Relaxed structures from a DFT study of a Si dangling bond (backed by three O) near the interface of SiO2 on Si(001) (model 2)

They can include metastable forms and reference structures, such as a clean host or a free molecule. Learned potentials proposed many of the starting structures, and made any amorphous part.

A reaction's end (H6O84Si167), relaxed in r2SCAN:
257
Lattice="12.1738 0 0 0 12.1738 0 0.0833 -0.0539 29.9199" pbc="T T T"
H 12.123 8.185 0.056
Si 9.068 6.95 0.203
Si 7.029 10.746 0.539
Si 4.113 5.246 0.663
O 7.85 7.93 0.662
Si 0.938 0.406 0.813
O 8.608 5.571 0.917
H 3.533 1.232 1.108
Si 10.063 3.006 1.084
O 3.869 6.797 1.053
Si 11.164 7.755 1.088
O 2.047 11.42 1.14
Si 4.918 1.76 1.215
Si 0.026 4.094 1.22
Si 10.911 11.64 1.251
Si 7.316 8.841 1.939
O 2.986 9.097 1.882
Si 6.148 0.052 2.211
Si 8.736 4.589 2.224
Si 1.135 2.331 2.296
Si 4.74 3.758 2.367
Si 3.542 7.647 2.41
Si 9.922 1.146 2.475
Si 12.055 6.067 2.46
Si 10.993 9.654 2.462
Si 2.514 10.561 2.452
Si 6.741 4.272 3.53
Si 5.588 7.999 3.504
Si 7.931 0.66 3.633
Si 9.032 9.187 3.619
Si 4.353 11.495 3.612
Si 2.959 3.003 3.676
Si 1.796 6.674 3.7
Si 10.272 5.457 3.816
Si 0.636 10.22 3.825
Si 11.646 1.809 3.871
Si 6.13 6.124 4.893
Si 3.677 1.161 4.973
Si 7.309 2.476 4.987
Si 2.391 4.836 5.047
Si 9.639 7.347 5.042
Si 4.938 9.712 5.014
Si 8.49 10.992 5.016
Si 0.047 12.104 5.127
Si 10.97 3.653 5.153
Si 1.222 8.428 5.166
Si 5.487 1.827 6.347
Si 4.291 5.477 6.305
Si 1.892 0.561 6.416
Si 9.111 3.031 6.423
Si 7.857 6.701 6.402
Si 11.501 7.885 6.431
Si 3.102 9.092 6.402
Si 6.703 10.357 6.404
Si 10.333 11.537 6.403
Si 0.616 4.268 6.481
Si 6.093 0.01 7.739
Si 4.88 3.656 7.713
Si 3.68 7.268 7.743
Si 9.736 1.191 7.762
Si 1.248 2.396 7.769
Si 8.5 4.87 7.763
Si 12.142 6.085 7.815
Si 7.28 8.528 7.767
Si 10.936 9.725 7.781
Si 2.48 10.918 7.774
Si 7.917 0.582 9.113
Si 11.582 1.776 9.117
Si 3.065 3.036 9.114
Si 6.686 4.244 9.122
Si 1.833 6.711 9.119
Si 5.465 7.911 9.13
Si 9.108 9.118 9.127
Si 0.619 10.329 9.116
Si 4.288 11.57 9.121
Si 10.318 5.457 9.153
Si 3.664 1.204 10.494
Si 7.284 2.387 10.469
Si 10.942 3.595 10.465
Si 2.441 4.872 10.457
Si 6.098 6.091 10.474
Si 9.725 7.311 10.489
Si 1.223 8.528 10.506
Si 4.869 9.752 10.486
Si 8.524 10.945 10.493
Si 12.193 12.133 10.511
Si 9.114 2.955 11.815
Si 0.6 4.248 11.788
Si 4.274 5.476 11.818
Si 7.909 6.719 11.849
Si 6.691 10.363 11.841
Si 1.855 0.568 11.877
Si 5.479 1.79 11.872
Si 11.542 7.929 11.855
Si 3.045 9.178 11.862
Si 10.362 11.505 11.874
Si 1.245 2.445 13.146
Si 8.498 4.817 13.097
Si 12.114 6.059 13.138
Si 3.686 7.328 13.14
Si 9.711 1.137 13.219
Si 4.897 3.654 13.188
Si 7.343 8.588 13.21
Si 10.978 9.716 13.317
Si 2.435 10.94 13.337
Si 6.029 12.122 13.263
Si 1.798 6.728 14.377
Si 11.596 1.809 14.463
Si 3.074 3.037 14.516
Si 6.742 4.258 14.536
Si 10.263 5.409 14.481
Si 5.514 7.952 14.511
Si 7.866 0.506 14.599
Si 9.128 9.149 14.687
Si 0.607 10.341 14.747
Si 4.263 11.496 14.75
Si 2.521 4.979 15.71
Si 10.952 3.595 15.827
Si 6.347 6.195 15.819
Si 7.392 2.428 15.86
Si 9.394 7.107 15.866
Si 12.165 0.135 15.992
Si 3.662 1.274 15.972
Si 1.16 8.349 15.957
Si 4.862 9.568 16.114
Si 8.48 10.954 16.14
O 7.862 6.648 16.44
Si 0.582 4.52 16.991
Si 4.212 6.029 17.036
Si 11.474 7.33 17.119
Si 10.126 0.201 17.205
Si 5.56 1.976 17.209
Si 9.342 2.512 17.206
Si 1.781 0.922 17.346
Si 3.209 8.226 17.278
Si 6.741 9.963 17.549
O 12.102 5.901 17.64
O 5.28 3.322 18.085
O 6.057 0.871 18.279
H 2.14 11.976 18.252
Si 1.429 3.012 18.53
O 11.302 8.23 18.458
O 9.085 3.165 18.727
Si 4.243 4.397 18.709
O 3.001 8.542 18.881
O 2.86 3.614 19.068
Si 6.075 11.624 19.051
Si 7.281 8.383 19.338
O 9.809 10.209 19.345
O 8.838 7.837 19.394
Si 10.457 11.696 19.399
O 6.268 7.096 19.483
Si 10.221 8.677 19.556
O 4.563 11.402 19.63
O 0.43 2.898 19.807
O 12.034 11.672 19.861
O 4.883 4.916 20.107
O 7.141 11.696 20.249
Si 8.913 3.174 20.326
O 9.612 0.332 20.499
Si 2.947 8.337 20.488
Si 5.379 6.36 20.638
H 7.057 9.177 20.568
O 2.323 0.017 20.789
O 7.786 2.013 20.772
O 1.454 7.909 20.93
O 8.225 4.501 20.977
O 4.074 7.264 20.972
O 10.976 8.598 20.97
Si 3.666 11.28 20.962
O 10.308 2.936 21.072
Si 11.901 2.724 21.245
O 3.265 9.74 21.203
Si 0.746 12.074 21.168
Si 8.173 0.183 21.381
H 7.113 2.398 21.377
Si 12.211 7.872 21.712
O 0.161 1.272 21.795
O 11.76 6.322 21.775
O 6.302 6.011 21.942
O 4.551 11.733 22.228
O 0.189 3.813 22.33
Si 7.338 4.822 22.314
O 0.666 10.928 22.28
O 6.588 3.398 22.704
Si 12.035 5.26 22.947
O 0.118 8.588 23.175
O 8.228 5.21 23.605
Si 12.232 10.168 23.552
O 4.966 1.583 23.748
O 1.151 5.795 23.734
Si 4.606 0.009 23.77
O 10.724 10.72 23.775
O 10.807 5.29 23.98
Si 6.12 2.636 24.093
O 3.151 11.912 24.426
Si 9.436 4.777 24.614
O 5.719 11.415 24.637
O 9.566 3.165 24.716
O 7.34 1.867 24.826
O 8.217 10.611 24.793
O 5.593 6.373 24.948
O 0.98 10.462 24.86
O 5.515 3.774 25.044
O 3.237 5.202 25.012
O 6.304 8.889 24.952
Si 9.735 11.082 25.005
O 9.677 0.524 25.22
Si 1.656 5.4 25.2
Si 8.851 1.901 25.427
Si 6.731 10.395 25.351
Si 4.747 5.108 25.491
Si 2.393 10.964 25.487
O 0.97 3.976 25.611
Si 6.046 7.611 25.884
O 3.324 9.7 25.885
O 9.22 5.451 26.072
O 1.296 6.617 26.21
O 10.333 10.178 26.209
O 2.92 2.465 26.547
O 7.389 7.241 26.703
O 0.456 1.551 26.817
Si 1.38 2.906 26.767
O 2.146 11.744 26.879
O 8.784 2.224 27.009
O 4.868 7.908 26.951
O 6.67 10.535 26.985
O 4.742 5.156 27.107
H 3.621 2.633 27.186
Si 8.286 6.023 27.266
Si 3.737 8.998 27.295
O 12.025 8.499 27.498
Si 1.099 7.431 27.598
Si 11.132 9.871 27.565
Si 0.905 0.225 27.671
O 7.314 4.811 27.752
O 2.432 8.298 27.941
O 12.007 11.207 27.861
O 5.438 2.916 28.071
O 1.148 3.689 28.146
Si 5.779 4.507 28.146
O 5.508 0.296 28.264
O 4.415 10.061 28.325
Si 5.834 10.868 28.36
O 9.284 0.147 28.488
Si 8.885 1.717 28.524
O 9.155 6.595 28.513
O 0.924 6.277 28.74
O 10 9.781 28.748
Si 5.871 1.676 29.038
O 1.282 0.741 29.163
O 7.465 1.825 29.286
Si 1.316 4.783 29.301
O 9.887 2.643 29.391
O 5.497 5.125 29.604
Si 9.393 11.088 29.576
O 2.889 4.716 29.748

A reaction's end (H6O84Si167), relaxed in HSE06:
257
Lattice="12.1738 0 0 0 12.1738 0 0.0833 -0.0539 29.9199" pbc="T T T"
H 12.1 8.158 0.072
Si 9.047 6.94 0.23
Si 7.029 10.742 0.554
Si 4.106 5.251 0.685
O 7.835 7.921 0.692
Si 0.932 0.403 0.839
O 8.598 5.567 0.955
Si 10.052 3.006 1.112
O 3.891 6.799 1.089
Si 11.144 7.745 1.112
H 3.526 1.224 1.17
Si 4.913 1.752 1.246
Si 0.011 4.096 1.238
O 2.045 11.426 1.172
Si 10.911 11.636 1.285
O 2.986 9.098 1.907
Si 7.311 8.842 1.96
Si 6.153 0.046 2.229
Si 1.129 2.335 2.308
Si 8.734 4.587 2.257
Si 4.741 3.756 2.382
Si 3.544 7.652 2.435
Si 9.923 1.146 2.5
Si 12.045 6.065 2.483
Si 10.992 9.646 2.485
Si 2.514 10.56 2.474
Si 5.588 8.005 3.527
Si 6.738 4.269 3.552
Si 9.029 9.187 3.635
Si 4.357 11.493 3.627
Si 7.931 0.658 3.651
Si 2.957 3.002 3.685
Si 1.793 6.674 3.714
Si 10.271 5.456 3.841
Si 0.635 10.216 3.842
Si 11.648 1.812 3.886
Si 6.13 6.125 4.906
Si 3.679 1.162 4.98
Si 7.308 2.474 5.002
Si 4.94 9.715 5.032
Si 8.492 10.992 5.03
Si 2.391 4.835 5.055
Si 9.636 7.35 5.056
Si 0.048 12.103 5.136
Si 10.973 3.652 5.17
Si 1.222 8.425 5.179
Si 4.29 5.476 6.311
Si 1.896 0.56 6.42
Si 5.486 1.827 6.356
Si 9.112 3.03 6.433
Si 7.855 6.701 6.413
Si 11.5 7.884 6.439
Si 3.103 9.091 6.411
Si 6.706 10.359 6.415
Si 10.337 11.536 6.409
Si 0.619 4.268 6.491
Si 6.096 0.011 7.743
Si 4.882 3.657 7.717
Si 3.681 7.267 7.747
Si 9.74 1.189 7.764
Si 1.253 2.395 7.771
Si 8.501 4.87 7.767
Si 12.143 6.086 7.82
Si 7.279 8.528 7.773
Si 10.938 9.725 7.784
Si 2.483 10.918 7.776
Si 7.923 0.581 9.11
Si 11.587 1.774 9.115
Si 3.069 3.035 9.114
Si 6.688 4.246 9.124
Si 1.834 6.712 9.12
Si 5.464 7.914 9.132
Si 9.109 9.116 9.124
Si 0.622 10.33 9.113
Si 4.292 11.569 9.119
Si 10.319 5.458 9.154
Si 3.669 1.201 10.488
Si 7.29 2.385 10.46
Si 10.946 3.594 10.457
Si 2.444 4.872 10.451
Si 6.101 6.096 10.471
Si 9.727 7.314 10.487
Si 1.227 8.533 10.502
Si 4.87 9.754 10.485
Si 8.528 10.943 10.486
Si 12.197 12.13 10.505
Si 9.12 2.954 11.803
Si 0.603 4.247 11.777
Si 4.275 5.48 11.807
Si 7.912 6.727 11.845
Si 11.546 7.936 11.846
Si 6.696 10.367 11.832
Si 1.861 0.562 11.866
Si 5.487 1.787 11.859
Si 3.045 9.185 11.858
Si 10.366 11.499 11.862
Si 1.249 2.439 13.123
Si 8.503 4.817 13.076
Si 12.124 6.066 13.116
Si 3.69 7.334 13.128
Si 9.713 1.13 13.198
Si 4.907 3.655 13.161
Si 7.352 8.6 13.205
Si 10.983 9.72 13.313
Si 2.432 10.942 13.338
Si 6.034 12.122 13.254
Si 11.6 1.79 14.431
Si 10.274 5.417 14.446
Si 1.802 6.737 14.359
Si 3.084 3.035 14.476
Si 6.746 4.258 14.511
Si 5.519 7.959 14.494
Si 7.874 0.51 14.583
Si 9.135 9.165 14.687
Si 4.267 11.496 14.738
Si 0.603 10.344 14.754
Si 2.547 4.98 15.662
Si 7.401 2.433 15.834
Si 10.972 3.591 15.759
Si 6.361 6.2 15.786
Si 9.403 7.108 15.84
Si 3.664 1.284 15.938
Si 12.155 0.145 15.997
Si 1.16 8.343 15.954
Si 4.861 9.564 16.101
Si 8.489 10.98 16.142
O 7.873 6.65 16.404
Si 0.614 4.481 16.918
Si 4.23 6.032 16.99
Si 11.484 7.281 17.1
Si 10.106 0.271 17.223
Si 5.561 1.985 17.173
Si 9.35 2.595 17.165
Si 1.794 0.923 17.324
Si 3.211 8.212 17.266
Si 6.745 9.963 17.529
O 12.118 5.846 17.557
O 5.319 3.341 18.035
O 5.997 0.849 18.239
H 2.164 11.975 18.22
Si 1.467 3.014 18.487
O 11.328 8.058 18.508
O 9.124 3.356 18.625
Si 4.278 4.408 18.662
O 2.994 8.491 18.875
O 2.902 3.615 18.994
Si 6.017 11.612 19.007
O 9.943 10.161 19.144
Si 7.283 8.406 19.343
O 8.834 7.864 19.417
Si 10.503 11.657 19.381
O 6.26 7.137 19.492
Si 10.253 8.639 19.535
O 4.537 11.367 19.625
O 0.501 2.958 19.785
O 12.069 11.703 19.844
O 4.887 4.941 20.06
Si 8.912 3.205 20.228
O 7.069 11.704 20.238
O 7.907 1.978 20.507
Si 2.939 8.309 20.484
O 9.65 0.06 20.631
Si 5.388 6.361 20.635
H 7.062 9.227 20.554
O 2.334 0.017 20.798
O 10.332 2.887 20.921
O 1.446 7.889 20.938
Si 8.127 0.462 21.012
O 8.259 4.492 20.968
O 4.077 7.256 20.982
O 10.985 8.651 20.962
Si 3.655 11.258 20.968
Si 11.911 2.767 21.183
O 3.237 9.722 21.186
Si 0.757 12.113 21.165
Si 12.203 7.905 21.719
O 0.189 1.327 21.753
O 11.713 6.375 21.823
O 6.32 5.985 21.913
O 4.542 11.689 22.236
O 0.118 3.857 22.293
Si 7.351 4.783 22.292
O 0.632 10.993 22.292
H 7.947 0.325 22.458
O 6.594 3.415 22.741
Si 12.004 5.284 22.962
O 0.125 8.639 23.168
O 8.254 5.216 23.571
Si 12.224 10.211 23.559
O 4.986 1.559 23.727
O 1.143 5.777 23.738
Si 4.607 -0.002 23.769
O 10.713 10.739 23.808
O 10.81 5.293 24.03
Si 6.113 2.642 24.081
O 3.161 11.922 24.445
Si 9.416 4.791 24.622
O 5.723 11.388 24.617
O 7.328 1.869 24.837
O 9.543 3.181 24.754
O 8.21 10.624 24.792
O 0.978 10.499 24.859
O 3.225 5.229 25.035
O 5.603 6.348 24.964
O 6.322 8.872 24.971
Si 9.726 11.094 25.037
O 5.462 3.739 25.058
O 9.651 0.536 25.226
Si 1.642 5.405 25.21
Si 6.727 10.384 25.36
Si 8.828 1.915 25.453
Si 4.735 5.093 25.499
Si 2.386 10.985 25.499
O 0.971 3.982 25.64
Si 6.035 7.594 25.895
O 3.303 9.716 25.902
O 9.178 5.469 26.076
O 1.263 6.623 26.211
O 10.31 10.192 26.242
O 2.903 2.45 26.57
Si 1.375 2.913 26.794
O 7.355 7.237 26.752
O 0.443 1.565 26.855
O 4.833 7.899 26.929
O 2.132 11.762 26.888
O 8.767 2.21 27.037
O 6.658 10.544 26.988
O 4.735 5.14 27.114
H 3.617 2.635 27.186
Si 8.261 6.018 27.291
Si 3.72 8.995 27.296
O 12.012 8.508 27.514
Si 1.081 7.433 27.601
Si 11.124 9.88 27.589
Si 0.896 0.232 27.692
O 7.297 4.8 27.773
O 2.416 8.296 27.938
O 12.002 11.211 27.873
O 5.418 2.905 28.101
O 1.16 3.695 28.173
Si 5.763 4.495 28.16
O 5.484 0.281 28.293
O 4.42 10.035 28.333
Si 5.827 10.859 28.371
O 9.287 0.155 28.532
O 9.129 6.579 28.543
Si 8.867 1.716 28.555
O 0.909 6.282 28.744
O 10.003 9.791 28.777
Si 5.849 1.662 29.06
O 1.271 0.729 29.189
O 7.442 1.804 29.303
Si 1.301 4.797 29.321
O 9.852 2.652 29.425
O 5.473 5.117 29.612
Si 9.394 11.092 29.608
O 2.861 4.744 29.8

A reaction's end (H6O84Si167), relaxed in HSE06:
257
Lattice="12.1738 0 0 0 12.1738 0 0.0833 -0.0539 29.9199" pbc="T T T"
H 12.101 8.159 0.069
Si 9.046 6.936 0.226
Si 7.032 10.741 0.55
Si 4.106 5.252 0.683
O 7.837 7.921 0.69
Si 0.941 0.401 0.825
O 8.597 5.568 0.959
Si 10.05 3.006 1.113
O 3.9 6.801 1.09
Si 11.145 7.745 1.108
H 3.53 1.223 1.179
Si 4.918 1.751 1.248
Si 0.01 4.095 1.235
O 2.051 11.425 1.169
Si 10.918 11.638 1.281
O 2.992 9.099 1.908
Si 7.315 8.842 1.959
Si 6.158 0.045 2.228
Si 1.133 2.335 2.299
Si 8.736 4.588 2.261
Si 4.746 3.758 2.38
Si 3.55 7.653 2.435
Si 9.929 1.146 2.5
Si 12.048 6.066 2.48
Si 10.997 9.647 2.481
Si 2.519 10.562 2.473
Si 5.593 8.007 3.528
Si 6.74 4.27 3.554
Si 9.035 9.189 3.634
Si 4.362 11.494 3.628
Si 7.937 0.657 3.65
Si 2.96 3.004 3.682
Si 1.796 6.675 3.712
Si 10.276 5.458 3.842
Si 0.64 10.218 3.84
Si 11.655 1.813 3.883
Si 6.135 6.127 4.909
Si 3.684 1.165 4.979
Si 7.313 2.475 5.002
Si 4.945 9.717 5.033
Si 8.498 10.993 5.031
Si 2.395 4.836 5.055
Si 9.642 7.352 5.057
Si 0.054 12.105 5.136
Si 10.98 3.654 5.169
Si 1.227 8.427 5.179
Si 4.294 5.479 6.313
Si 1.901 0.564 6.421
Si 5.491 1.83 6.357
Si 9.119 3.032 6.433
Si 7.861 6.704 6.415
Si 11.506 7.887 6.441
Si 3.108 9.093 6.412
Si 6.712 10.361 6.416
Si 10.343 11.539 6.411
Si 0.624 4.272 6.493
Si 6.102 0.014 7.744
Si 4.888 3.661 7.72
Si 3.685 7.271 7.75
Si 9.747 1.193 7.766
Si 1.26 2.399 7.774
Si 8.508 4.873 7.77
Si 12.149 6.09 7.823
Si 7.284 8.531 7.775
Si 10.945 9.728 7.787
Si 2.489 10.922 7.777
Si 7.929 0.585 9.112
Si 11.594 1.778 9.119
Si 3.076 3.04 9.118
Si 6.694 4.251 9.127
Si 1.839 6.717 9.125
Si 5.47 7.917 9.135
Si 9.114 9.12 9.127
Si 0.629 10.334 9.116
Si 4.299 11.573 9.121
Si 10.325 5.462 9.158
Si 3.677 1.205 10.491
Si 7.297 2.39 10.463
Si 10.954 3.599 10.462
Si 2.452 4.878 10.458
Si 6.107 6.102 10.476
Si 9.732 7.318 10.492
Si 1.234 8.539 10.508
Si 4.876 9.759 10.489
Si 8.534 10.947 10.488
Si 0.031 12.134 10.51
Si 9.126 2.959 11.806
Si 0.611 4.251 11.783
Si 4.283 5.489 11.817
Si 6.702 10.372 11.835
Si 1.87 0.566 11.871
Si 5.494 1.792 11.863
Si 7.916 6.732 11.853
Si 11.551 7.944 11.85
Si 3.052 9.191 11.866
Si 10.372 11.503 11.865
Si 1.26 2.441 13.13
Si 8.508 4.821 13.083
Si 12.131 6.074 13.117
Si 3.7 7.345 13.141
Si 9.72 1.135 13.2
Si 4.914 3.66 13.165
Si 7.36 8.61 13.213
Si 10.988 9.727 13.32
Si 2.439 10.948 13.348
Si 6.04 12.127 13.257
Si 11.609 1.792 14.433
Si 10.282 5.425 14.446
Si 1.808 6.743 14.364
Si 3.094 3.038 14.485
Si 6.75 4.262 14.518
Si 5.531 7.976 14.511
Si 7.88 0.516 14.584
Si 9.14 9.173 14.699
Si 4.277 11.504 14.748
Si 0.607 10.352 14.762
Si 2.552 4.983 15.666
Si 7.41 2.435 15.839
Si 10.983 3.598 15.752
Si 6.369 6.207 15.791
Si 9.411 7.113 15.846
Si 12.153 0.151 16.007
Si 3.677 1.289 15.954
Si 1.165 8.348 15.959
Si 4.873 9.582 16.129
Si 8.506 11.002 16.152
O 7.88 6.658 16.412
Si 0.621 4.48 16.924
Si 4.236 6.04 16.988
Si 11.492 7.281 17.106
Si 10.111 0.292 17.243
Si 5.577 1.996 17.192
Si 9.361 2.615 17.159
Si 1.797 0.925 17.327
Si 3.215 8.216 17.275
O 12.128 5.846 17.559
Si 6.772 9.993 17.562
O 5.343 3.361 18.039
H 2.159 11.976 18.226
O 5.996 0.87 18.29
Si 1.479 3.012 18.492
O 11.336 8.051 18.516
O 9.139 3.417 18.593
Si 4.287 4.419 18.658
O 2.987 8.479 18.886
O 2.92 3.611 18.983
Si 5.957 11.629 19.027
O 9.939 10.158 19.114
O 8.84 7.862 19.42
Si 7.297 8.418 19.36
Si 10.457 11.666 19.408
O 6.254 7.169 19.512
Si 10.257 8.646 19.53
O 4.459 11.343 19.592
O 0.538 2.943 19.803
O 12.037 11.711 19.852
O 4.881 4.961 20.058
Si 8.907 3.202 20.189
O 7.963 1.934 20.419
Si 2.917 8.29 20.493
O 6.835 11.757 20.475
O 9.588 0.013 20.646
Si 5.386 6.372 20.647
H 7.098 9.242 20.576
O 2.3 0.034 20.828
O 10.34 2.917 20.884
O 1.431 7.855 20.942
O 8.245 4.481 20.951
O 4.075 7.267 21.003
O 10.983 8.665 20.96
Si 3.591 11.245 20.953
Si 11.907 2.774 21.182
O 3.182 9.717 21.194
H 6.244 11.567 21.227
Si 0.711 12.118 21.177
Si 8.261 0.636 21.438
Si 12.184 7.895 21.721
O 0.15 1.33 21.772
O 11.674 6.373 21.826
O 6.319 5.981 21.916
O 4.587 11.65 22.177
O 0.117 3.861 22.293
Si 7.349 4.768 22.28
O 0.613 10.988 22.295
O 6.589 3.403 22.73
Si 11.985 5.283 22.963
O 0.116 8.63 23.168
O 8.248 5.205 23.56
Si 12.208 10.201 23.56
Si 4.617 -0.032 23.735
O 4.983 1.527 23.684
O 1.124 5.79 23.732
O 10.702 10.729 23.809
O 10.8 5.277 24.039
Si 6.1 2.621 24.061
O 3.159 11.871 24.374
Si 9.401 4.775 24.617
O 5.72 11.353 24.584
O 9.519 3.164 24.742
O 8.203 10.584 24.794
O 7.286 1.874 24.879
O 0.972 10.483 24.854
O 5.406 3.713 25.017
O 3.207 5.245 25.026
O 5.601 6.324 24.961
O 6.305 8.848 24.968
Si 9.708 11.085 25.032
O 9.622 0.521 25.239
Si 1.625 5.413 25.203
Si 8.804 1.904 25.449
Si 6.72 10.359 25.351
Si 4.716 5.074 25.482
Si 2.386 10.974 25.473
O 0.957 3.989 25.634
Si 6.022 7.571 25.894
O 3.303 9.713 25.897
O 9.162 5.455 26.071
O 1.247 6.627 26.206
O 10.304 10.192 26.24
O 2.897 2.461 26.541
Si 1.37 2.918 26.783
O 7.341 7.224 26.756
O 2.141 11.785 26.844
O 0.439 1.57 26.852
O 4.817 7.879 26.923
O 8.771 2.212 27.035
O 6.639 10.538 26.976
O 4.725 5.115 27.098
H 3.61 2.617 27.166
Si 8.251 6.004 27.289
Si 3.714 8.985 27.291
O 12.002 8.505 27.512
Si 1.07 7.433 27.598
Si 11.124 9.882 27.581
Si 0.905 0.232 27.672
O 7.287 4.785 27.77
O 2.405 8.296 27.933
O 12.021 11.204 27.854
O 5.408 2.891 28.099
O 1.17 3.696 28.168
Si 5.752 4.481 28.151
O 5.473 0.27 28.295
O 4.416 10.021 28.332
Si 5.82 10.849 28.366
O 9.296 0.158 28.532
Si 8.866 1.717 28.55
O 9.12 6.568 28.54
O 0.903 6.28 28.741
O 10.01 9.797 28.777
Si 5.846 1.651 29.058
O 1.289 0.717 29.173
O 7.439 1.792 29.296
Si 1.298 4.796 29.318
O 9.843 2.657 29.427
O 5.463 5.113 29.599
Si 9.398 11.095 29.607
O 2.854 4.749 29.808
